Relaxed surfaces of HfTiW2C4 (P-3m1)

Miller indices refer to the conventional cell with roughly a = 3.1 Å, c = 10.4 Å. A slab's termination, or an adsorbate's site, needn't be the most stable one. Unless it was free, the lattice is the bulk crystal's, which may come from another functional.

A (10-10) slab (16 C, 4 Hf, 4 Ti and 8 W atoms), relaxed in r2SCAN:
32
Lattice="3.069 0 0 0 10.4441 0 0 0 26.5173" pbc="T T F"
W 1.535 7.668 7.799
C 0 9.05 8.298
C 0 6.379 8.449
Hf 1.535 10.424 9.212
Ti 1.535 5.219 9.439
C 0 1.372 10.067
C 0 3.944 10.181
W 0 7.771 10.202
W 1.535 2.657 10.981
C 1.535 9.085 11.001
C 1.535 6.48 11.087
Hf 0 0.015 11.911
Ti 0 5.197 11.976
C 1.535 1.37 12.8
C 1.535 3.944 12.8
W 1.535 7.791 12.838
W 0 2.654 13.68
C 0 6.5 13.718
C 0 9.074 13.717
Ti 1.535 5.247 14.541
Hf 1.535 10.429 14.607
C 0 3.964 15.431
C 0 1.359 15.516
W 0 7.787 15.536
W 1.535 2.673 16.315
C 1.535 6.5 16.337
C 1.535 9.072 16.45
Ti 0 5.225 17.078
Hf 0 0.02 17.305
C 1.535 4.065 18.069
C 1.535 1.394 18.219
W 0 2.776 18.718

A (10-12) slab (20 C, 5 Hf, 5 Ti and 10 W atoms), relaxed in r2SCAN:
40
Lattice="3.069 0 0 0 11.7191 0 0 0 27.3165" pbc="T T F"
C 0 6.844 7.543
W 0 5.293 8.641
C 1.535 3.701 8.668
Hf 1.535 7.974 8.661
Ti 0 2.296 9.042
C 1.535 0.615 9.15
W 0 11.015 9.501
C 1.535 6.068 9.9
C 0 8.935 10.16
W 1.535 4.074 10.943
C 0 2.548 11.115
Hf 0 6.953 11.239
Ti 1.535 1.068 11.373
C 0 11.231 11.511
W 1.535 9.646 11.649
C 0 4.86 12.264
C 1.535 7.735 12.677
W 0 2.906 13.276
C 1.535 1.357 13.484
Hf 1.535 5.691 13.658
Ti 0 11.551 13.658
C 1.535 10.026 13.833
W 0 8.477 14.041
C 1.535 3.648 14.639
C 0 6.523 15.053
W 1.535 1.736 15.667
C 0 0.151 15.805
Ti 1.535 10.314 15.944
Hf 0 4.429 16.078
C 0 8.834 16.202
W 1.535 7.308 16.373
C 0 2.447 17.156
C 1.535 5.314 17.417
W 0 0.367 17.816
C 1.535 10.768 18.166
Ti 0 9.087 18.275
C 1.535 7.681 18.648
Hf 1.535 3.408 18.656
W 0 6.089 18.676
C 0 4.538 19.773

A (10-11) slab (16 C, 4 Hf, 4 Ti and 8 W atoms), relaxed in r2SCAN with the first 15 atoms held:
32
Lattice="3.069 0 0 1.5345 10.777 0 0 0 26.3051" pbc="T T F"
W 3.069 0.841 11.078
Hf 3.069 8.811 11.278
W 1.535 6.003 11.477
C 3.069 4.532 12.017
C 1.535 9.941 12.479
Ti 1.535 3.094 12.565
C 3.069 7.025 12.651
C 3.069 1.657 13.114
W 1.535 0.186 13.654
Hf 1.535 8.155 13.853
W 3.069 5.347 14.053
C 1.535 3.877 14.593
Ti 3.069 2.439 15.141
C 3.069 9.285 15.055
C 1.535 6.369 15.227
C 3.069 8.008 7.648
Hf 1.535 9.341 8.621
W 3.069 6.69 9.02
C 1.535 5.145 9.372
C 3.069 10.556 9.819
Ti 3.069 3.792 10.071
C 1.535 7.71 10.108
C 1.535 2.301 10.573
C 1.535 1.022 15.683
W 1.535 10.335 16.201
W 1.535 4.598 16.48
Hf 3.069 7.501 16.545
C 3.069 3.365 17.139
Ti 1.535 1.847 17.585
C 1.535 8.635 17.708
C 3.069 0.499 18.254
W 3.069 9.854 18.541

A (01-12) slab (20 C, 5 Hf, 5 Ti and 10 W atoms), relaxed in r2SCAN:
40
Lattice="3.069 0 0 0 11.7191 0 0 0 27.1952" pbc="T T F"
C 0 6.902 7.689
C 1.535 10.052 8.525
W 0 8.52 8.687
Ti 1.535 5.994 8.813
Hf 0 11.636 8.792
C 1.535 1.731 8.943
W 0 3.069 9.379
C 1.535 7.775 9.98
C 0 5.114 10.168
W 1.535 9.764 10.901
C 0 11.281 10.99
Hf 1.535 1.15 11.224
Ti 0 7.009 11.264
C 0 2.815 11.391
W 1.535 4.402 11.592
C 0 8.999 12.259
C 1.535 6.324 12.616
W 0 10.96 13.211
C 1.535 0.774 13.424
Hf 0 2.411 13.598
Ti 1.535 8.271 13.598
C 1.535 4.048 13.771
W 0 5.581 13.985
C 1.535 10.217 14.579
C 0 7.542 14.936
W 1.535 0.42 15.603
C 0 2.007 15.804
Ti 0 9.532 15.932
Hf 1.535 3.673 15.971
C 0 5.26 16.205
W 1.535 6.778 16.294
C 0 11.427 17.027
C 1.535 8.766 17.215
W 0 1.754 17.816
C 1.535 3.091 18.252
Hf 0 4.906 18.404
Ti 1.535 10.547 18.382
W 0 8.022 18.508
C 1.535 6.489 18.671
C 0 9.639 19.506

A (01-11) slab (16 C, 4 Hf, 4 Ti and 8 W atoms), relaxed in r2SCAN with the first 15 atoms held:
32
Lattice="3.069 0 0 -1.5345 10.777 0 0 0 26.2422" pbc="T T F"
W 1.535 3.682 11.015
Ti 0 6.372 11.245
W 1.535 9.062 11.474
C 0 10.521 12.017
C 1.535 5.371 12.413
Hf 0 1.311 12.532
C 0 8.028 12.651
C 1.535 2.878 13.048
W 0 4.337 13.591
Ti 1.535 7.027 13.82
W 0 9.717 14.05
C 0 0.399 14.593
C 0 6.026 14.989
Hf 1.535 1.966 15.108
C 1.535 8.683 15.227
C 0 6.946 7.764
Ti 1.535 5.859 8.742
W 0 8.351 9.055
C 1.535 9.882 9.253
Hf 1.535 0.605 9.91
C 0 4.731 9.86
C 1.535 7.36 10.16
C 0 2.199 10.439
C 0 3.497 15.684
W 1.535 4.965 16.156
Ti 0 7.652 16.365
W 1.535 10.468 16.49
C 1.535 0.94 17.214
C 1.535 6.706 17.544
Hf 0 2.591 17.718
C 1.535 4.127 18.307
W 0 5.582 18.471

A (10-13) slab (40 C, 10 Hf, 10 Ti and 20 W atoms), relaxed in r2SCAN:
80
Lattice="6.138 0 0 1.5345 13.1399 0 0 0 25.5628" pbc="T T F"
Hf 6.139 0.112 7.547
C 4.603 10.506 7.999
C 1.537 11.149 7.955
C 3.068 4.103 8.477
C 6.14 4.175 8.545
C 3.041 7.274 8.595
C 6.168 7.269 8.594
W 1.497 2.779 8.664
W 4.64 2.783 8.662
Ti 1.537 5.779 8.717
Ti 4.602 5.802 8.702
W 1.538 8.795 8.8
W 4.604 8.831 8.827
C 1.544 0.614 8.914
C 4.594 0.616 8.913
Hf 3.109 11.524 9.384
Hf 6.098 11.521 9.38
C 3.055 9.325 10.203
C 6.153 9.323 10.201
W 3.07 1.004 10.443
W 6.137 1.052 10.512
C 1.531 2.633 10.652
C 4.608 2.635 10.65
Ti 3.072 4.19 10.796
Ti 6.136 4.2 10.803
C 1.537 5.687 10.792
C 4.601 5.689 10.779
W 3.062 7.219 10.871
W 6.145 7.222 10.872
C 1.533 12.094 11.052
C 4.605 12.089 11.055
Hf 4.603 9.927 11.688
Hf 1.535 9.953 11.681
C 1.532 7.738 12.333
C 4.605 7.727 12.333
C 3.069 0.991 12.645
W 3.068 12.574 12.577
W 6.14 12.57 12.577
C 6.138 0.988 12.679
Ti 1.535 2.538 12.781
Ti 4.604 2.538 12.781
C 3.069 4.088 12.883
C 6.138 4.085 12.918
W 1.536 5.642 12.986
W 4.602 5.645 12.986
C 3.071 10.478 13.23
C 6.136 10.489 13.23
Hf 3.069 8.262 13.882
Hf 6.138 8.288 13.875
C 3.071 6.121 14.511
C 6.136 6.127 14.507
W 1.542 10.997 14.692
W 4.597 10.994 14.691
Ti 3.071 0.876 14.76
Ti 6.135 0.886 14.767
C 3.067 12.529 14.771
C 6.141 12.526 14.784
C 1.538 2.443 14.911
C 4.599 2.441 14.913
W 3.07 4.023 15.051
W 6.137 4.071 15.12
C 1.549 8.891 15.36
C 4.589 8.893 15.362
Hf 1.494 6.691 16.178
Hf 4.643 6.695 16.183
C 1.525 4.462 16.648
C 4.613 4.46 16.65
W 6.138 9.385 16.736
W 3.065 9.42 16.763
Ti 3.066 12.436 16.846
W 1.572 2.297 16.899
W 4.567 2.292 16.9
Ti 6.139 12.413 16.861
C 3.067 0.9 17.017
C 1.563 10.942 16.967
C 4.574 10.946 16.969
C 6.139 0.973 17.086
C 3.066 7.067 17.608
C 6.139 7.71 17.563
Hf 3.068 4.964 18.015

A (01-13) slab (40 C, 10 Hf, 10 Ti and 20 W atoms), relaxed in r2SCAN:
80
Lattice="6.138 0 0 -1.5345 13.1399 0 0 0 25.5628" pbc="T T F"
Ti 0 4.266 7.787
C 3.07 6.552 8.248
C 3.069 0.161 8.285
C 0.002 6.27 8.251
C 0.001 0.088 8.366
W 1.495 1.512 8.534
W 4.642 1.511 8.533
C 1.517 9.789 8.527
C 4.622 9.794 8.521
Hf 0.003 11.413 8.506
Hf 3.068 11.4 8.495
C 1.528 3.689 8.94
C 4.61 3.688 8.938
W 0.002 8.267 8.909
W 3.07 8.295 8.946
Ti 1.592 5.778 9.586
Ti 4.548 5.779 9.585
C 1.517 7.847 10.342
C 4.622 7.85 10.338
W 3.069 3.242 10.422
C 1.53 1.616 10.547
C 4.609 1.616 10.546
W -0.001 3.201 10.497
C 0.002 11.474 10.712
C 3.067 11.473 10.702
Hf 1.536 13.086 10.661
Hf 4.602 13.071 10.686
W 1.532 9.958 10.867
W 4.607 9.956 10.868
C -0.001 5.29 11.126
C 3.069 5.293 11.102
Ti 0.002 7.335 11.743
Ti 3.068 7.371 11.754
C -0.001 9.469 12.353
C 3.07 9.467 12.354
C 3.069 3.26 12.644
W 1.532 4.808 12.609
W 4.605 4.812 12.609
C 0 3.264 12.685
Hf 1.535 1.613 12.781
Hf 4.604 1.613 12.781
C 1.535 13.102 12.878
C 4.604 13.105 12.919
W 0.002 11.557 12.953
W 3.067 11.554 12.954
C 1.536 6.897 13.21
C 4.602 6.898 13.209
Ti 1.533 9.03 13.82
Ti 4.605 8.994 13.809
C 1.535 11.076 14.437
C 4.603 11.072 14.461
W 0.002 6.408 14.696
W 3.066 6.409 14.695
Hf -0.001 3.279 14.902
Hf 3.07 3.294 14.877
C 1.532 4.891 14.851
C 4.605 4.893 14.86
C 1.539 1.61 15.016
C 4.598 1.61 15.017
W 3.07 0.024 15.066
W 4.603 13.124 15.141
C 0.017 8.519 15.221
C 3.051 8.515 15.224
Ti -0.058 10.588 15.977
Ti 3.125 10.586 15.978
W 4.602 8.07 16.617
C 0.007 12.676 16.623
C 3.063 12.677 16.625
W 1.532 8.099 16.654
W 1.574 1.713 17.029
W 4.565 1.714 17.03
C 0.017 6.577 17.036
C 3.051 6.571 17.042
Hf 1.531 4.953 17.056
Hf 4.605 4.966 17.068
C 3.068 3.137 17.197
C 0 3.064 17.278
C 4.603 9.813 17.315
C 1.533 10.095 17.312
Ti 1.535 12.099 17.776
